Relaxed surfaces of AgInCdSe3 (C2221)

Miller indices refer to the conventional cell with roughly a = 6.1 Å, b = 17.8 Å, c = 6.1 Å. A slab's termination, or an adsorbate's site, needn't be the most stable one. Unless it was free, the lattice is the bulk crystal's, which may come from another functional.

A (110) slab with H added as an adsorbate (4 Ag, 4 Cd, 1 H, 4 In and 12 Se atoms), relaxed in RPBE with the first 18 atoms held:
25
Lattice="6.2527 0 0 0 9.7644 0 0 0 27.4014" pbc="T T F"
Se 0.262 6.131 6.922
Ag 4.708 7.839 7.171
Se 2.948 9.42 7.99
Cd 5.022 4.613 8.525
Se 6.223 2.274 8.846
In 1.534 7.351 8.923
In 4.64 0.443 9.939
Se 2.973 5.347 10.03
Cd 1.487 3.171 10.892
Se 6.187 8.227 10.896
Se 3.162 1.344 11.967
Ag 4.637 6.253 11.997
Se 0.036 4.301 12.934
Ag 1.511 9.157 12.904
Cd 4.614 2.474 14.009
Se 3.061 7.183 14.005
Se 6.1 0.298 14.871
In 1.513 5.202 14.963
In 4.688 7.982 15.944
Se 2.911 2.965 16.107
Cd 1.782 0.465 16.637
Se 5.993 5.901 16.989
H 3.929 3.328 17.137
Ag 1.585 7.315 17.908
Se 3.472 8.944 18.164

A (110) slab (4 Ag, 4 Cd, 4 In and 12 Se atoms), relaxed in RPBE with the first 18 atoms held:
24
Lattice="6.2527 0 0 0 9.7644 0 0 0 27.4014" pbc="T T F"
Se 0.262 6.131 6.922
Ag 4.708 7.839 7.171
Se 2.948 9.42 7.99
Cd 5.022 4.613 8.525
Se 6.223 2.274 8.846
In 1.534 7.351 8.923
In 4.64 0.443 9.939
Se 2.973 5.347 10.03
Cd 1.487 3.171 10.892
Se 6.187 8.227 10.896
Se 3.162 1.344 11.967
Ag 4.637 6.253 11.997
Se 0.036 4.301 12.934
Ag 1.511 9.157 12.904
Cd 4.614 2.474 14.009
Se 3.061 7.183 14.005
Se 6.1 0.298 14.871
In 1.513 5.202 14.963
In 4.661 8.055 15.977
Se 3.096 3.37 16.057
Cd 1.9 1.025 16.375
Se 6.073 5.984 16.913
Ag 1.578 7.567 17.732
Se 3.39 9.269 17.981
